Relaxed structures: Fm-3m NbN(100) on P6222 CrSi2(10-10)

6 cells of NbN(100) on 2 of CrSi2(10-10), with [001] along [1-210]; the film is strained by −1.0% and −4.5% in the plane and +1.2% along its normal. The learned potential PET-MAD placed the film on the substrate, for up to three pairs of terminations. DFT then relaxed up to 6 Å on each side of the interface, with the rest of the substrate held and the rest of the film rigid, and the same atoms of each slab alone.

The interface (36 Cr, 36 N, 36 Nb and 72 Si atoms), relaxed in r2SCAN+rVV10:
180
Lattice="4.3608 0 0 0 12.6202 0 0 0 50.4" pbc="T T F"
Cr 1.11 0.028 7.368
Cr 1.11 6.338 7.368
Si 2.146 2.088 7.775
Si 2.146 8.398 7.775
Si 3.314 0.008 8.314
Si 0.892 4.188 8.274
Si 3.314 6.318 8.314
Si 0.892 10.498 8.274
Cr 4.338 2.137 9.13
Cr 4.338 8.447 9.13
Si 3.241 4.228 9.748
Si 1.125 6.266 9.673
Si 3.241 10.538 9.748
Si 1.125 12.576 9.673
Si 2.171 2.101 10.288
Si 2.171 8.411 10.288
Cr 1.088 4.21 11.021
Cr 3.277 6.309 11.003
Cr 1.088 10.52 11.021
Cr 3.277 12.619 11.003
Si 4.356 2.105 11.598
Si 4.356 8.415 11.598
Si 1.084 0.006 12.222
Si 3.279 4.206 12.244
Si 1.084 6.316 12.222
Si 3.279 10.516 12.244
Cr 2.18 2.103 12.872
Cr 2.18 8.414 12.872
Si 3.274 0 13.5
Si 1.087 4.207 13.5
Si 3.274 6.31 13.5
Si 1.087 10.517 13.5
Si 0 2.103 14.127
Si 0 8.414 14.127
Cr 1.09 0 14.76
Cr 3.271 4.207 14.76
Cr 1.09 6.31 14.76
Cr 3.271 10.517 14.76
Si 2.18 2.103 15.393
Si 2.18 8.414 15.393
Si 3.267 0 16.021
Si 1.093 4.207 16.021
Si 3.267 6.31 16.021
Si 1.093 10.517 16.021
Cr 0 2.103 16.649
Cr 0 8.414 16.649
Si 1.093 0 17.276
Si 3.267 4.207 17.276
Si 1.093 6.31 17.276
Si 3.267 10.517 17.276
Si 2.18 2.103 17.904
Si 2.18 8.414 17.904
Cr 3.271 0 18.537
Cr 1.09 4.207 18.537
Cr 3.271 6.31 18.537
Cr 1.09 10.517 18.537
Si 0 2.103 19.17
Si 0 8.414 19.17
Si 1.087 0 19.798
Si 3.274 4.207 19.798
Si 1.087 6.31 19.798
Si 3.274 10.517 19.798
Cr 2.18 2.103 20.425
Cr 2.18 8.414 20.425
Si 3.274 0 21.053
Si 1.087 4.207 21.053
Si 3.274 6.31 21.053
Si 1.087 10.517 21.053
Si 0 2.103 21.68
Si 0 8.414 21.68
Cr 1.09 0 22.313
Cr 3.271 4.207 22.313
Cr 1.09 6.31 22.313
Cr 3.271 10.517 22.313
Si 2.18 2.103 22.947
Si 2.18 8.414 22.947
Si 3.267 0 23.574
Si 1.093 4.207 23.574
Si 3.267 6.31 23.574
Si 1.093 10.517 23.574
Cr 4.354 2.106 24.202
Cr 0.007 8.418 24.18
Si 1.095 0.01 24.818
Si 1.089 6.305 24.846
Si 3.28 10.516 24.827
Si 3.255 4.193 24.851
Si 2.192 8.417 25.432
Si 2.158 2.096 25.488
Cr 3.266 -0.001 26.064
Cr 1.061 4.174 26.113
Cr 3.273 6.322 26.064
Cr 1.12 10.524 26.057
Si 0.008 8.482 26.668
Si 4.33 2.056 26.834
Si 1.109 12.569 27.331
Si 3.221 4.19 27.391
Si 1.055 6.329 27.355
Si 3.327 10.643 27.4
Cr 2.257 8.451 27.945
Cr 2.093 2.048 28.126
Si 3.27 6.326 28.572
Si 1.051 4.303 28.803
Si 1.092 10.513 28.783
Si 0.161 8.237 29.05
Si 2.767 12.549 29.236
Si 4.196 2.195 29.288
Cr 3.225 10.151 29.748
Cr 3.212 4.426 29.821
Nb 3.264 7.231 31.073
Nb 1.07 0.964 31.194
Nb 1.05 9.384 31.286
Nb 1.076 5.113 31.424
Nb 3.269 2.975 31.746
N 3.262 5.178 31.706
N 1.054 7.223 31.694
N 3.215 9.356 31.66
Nb 3.198 11.563 31.701
N 3.253 0.97 31.891
N 1.022 11.564 31.917
N 1.078 2.947 31.973
N 3.179 7.256 33.69
N 1.102 9.367 33.692
N 1.124 5.138 33.78
N 1.142 0.938 33.943
Nb 0.998 7.258 33.918
N 3.168 3.08 33.971
Nb 3.314 5.209 34.025
Nb 3.297 9.31 33.974
N 3.157 11.431 33.961
Nb 3.33 0.937 34.074
Nb 0.982 3.027 34.1
Nb 0.971 11.464 34.056
Nb 3.348 7.253 35.968
Nb 0.938 9.366 35.985
Nb 0.926 5.141 36.097
Nb 0.901 0.938 36.159
N 3.031 0.948 36.217
Nb 3.407 3.041 36.192
N 3.079 5.152 36.211
N 1.181 7.259 36.185
N 3.107 9.352 36.193
N 1.245 11.461 36.245
Nb 3.391 11.468 36.216
N 1.269 3.034 36.255
N 1.053 0.944 38.386
Nb 3.234 0.945 38.384
Nb 1.054 3.049 38.384
N 3.233 3.047 38.386
N 1.053 5.151 38.386
Nb 3.234 5.152 38.384
Nb 1.054 7.255 38.384
N 3.233 7.254 38.386
N 1.053 9.357 38.386
Nb 3.234 9.359 38.384
Nb 1.054 11.462 38.384
N 3.233 11.461 38.386
N 3.24 0.944 40.562
N 1.06 3.048 40.562
N 3.24 5.151 40.562
N 1.06 7.254 40.562
N 3.24 9.358 40.562
N 1.06 11.461 40.562
Nb 1.06 0.946 40.789
Nb 3.24 3.049 40.789
Nb 1.06 5.153 40.789
Nb 3.24 7.256 40.789
Nb 1.06 9.359 40.789
Nb 3.24 11.463 40.789
Nb 3.246 0.942 42.722
Nb 1.065 3.046 42.722
Nb 3.246 5.149 42.722
Nb 1.065 7.252 42.722
Nb 3.246 9.356 42.722
Nb 1.065 11.459 42.722
N 1.065 0.943 43.028
N 3.246 3.046 43.028
N 1.065 5.15 43.028
N 3.246 7.253 43.028
N 1.065 9.357 43.028
N 3.246 11.46 43.028

The strained slab of Fm-3m NbN(100) alone (36 N and 36 Nb atoms), relaxed in r2SCAN+rVV10:
72
Lattice="4.3608 0 0 0 12.6202 0 0 0 25.6" pbc="T T F"
N 3.232 0.949 6.995
N 1.096 3.053 6.995
N 3.232 5.156 6.995
N 1.096 7.259 6.995
N 3.232 9.363 6.996
N 1.096 11.466 6.995
Nb 1.046 0.949 7.363
Nb 3.282 3.053 7.363
Nb 1.046 5.156 7.363
Nb 3.282 7.259 7.363
Nb 1.046 9.363 7.363
Nb 3.282 11.466 7.363
Nb 3.374 0.949 9.325
Nb 0.954 3.052 9.325
Nb 3.374 5.156 9.325
Nb 0.953 7.259 9.325
Nb 3.374 9.363 9.325
Nb 0.953 11.466 9.325
N 1.192 0.949 9.491
N 3.136 3.053 9.491
N 1.192 5.156 9.491
N 3.136 7.26 9.491
N 1.192 9.363 9.491
N 3.136 11.466 9.491
N 3.371 0.95 11.586
N 0.958 3.052 11.587
N 3.371 5.156 11.586
N 0.958 7.259 11.587
N 3.371 9.363 11.587
N 0.958 11.466 11.587
Nb 1.203 0.949 11.786
Nb 3.126 3.053 11.785
Nb 1.203 5.156 11.786
Nb 3.126 7.26 11.785
Nb 1.203 9.362 11.786
Nb 3.126 11.467 11.785
N 1.07 0.948 13.905
Nb 3.251 0.949 13.904
Nb 1.071 3.053 13.904
N 3.251 3.051 13.905
N 1.07 5.155 13.905
Nb 3.251 5.156 13.904
Nb 1.071 7.259 13.904
N 3.251 7.258 13.905
N 1.07 9.361 13.905
Nb 3.251 9.363 13.904
Nb 1.071 11.466 13.904
N 3.251 11.465 13.905
N 3.258 0.948 16.082
N 1.077 3.052 16.082
N 3.258 5.155 16.082
N 1.077 7.258 16.082
N 3.258 9.362 16.082
N 1.077 11.465 16.082
Nb 1.077 0.95 16.309
Nb 3.258 3.053 16.309
Nb 1.077 5.157 16.309
Nb 3.258 7.26 16.309
Nb 1.077 9.363 16.309
Nb 3.258 11.467 16.309
Nb 3.263 0.946 18.242
Nb 1.083 3.05 18.242
Nb 3.263 5.153 18.242
Nb 1.083 7.256 18.242
Nb 3.263 9.36 18.242
Nb 1.083 11.463 18.242
N 1.083 0.947 18.548
N 3.263 3.05 18.548
N 1.083 5.154 18.548
N 3.263 7.257 18.548
N 1.083 9.361 18.548
N 3.263 11.464 18.548
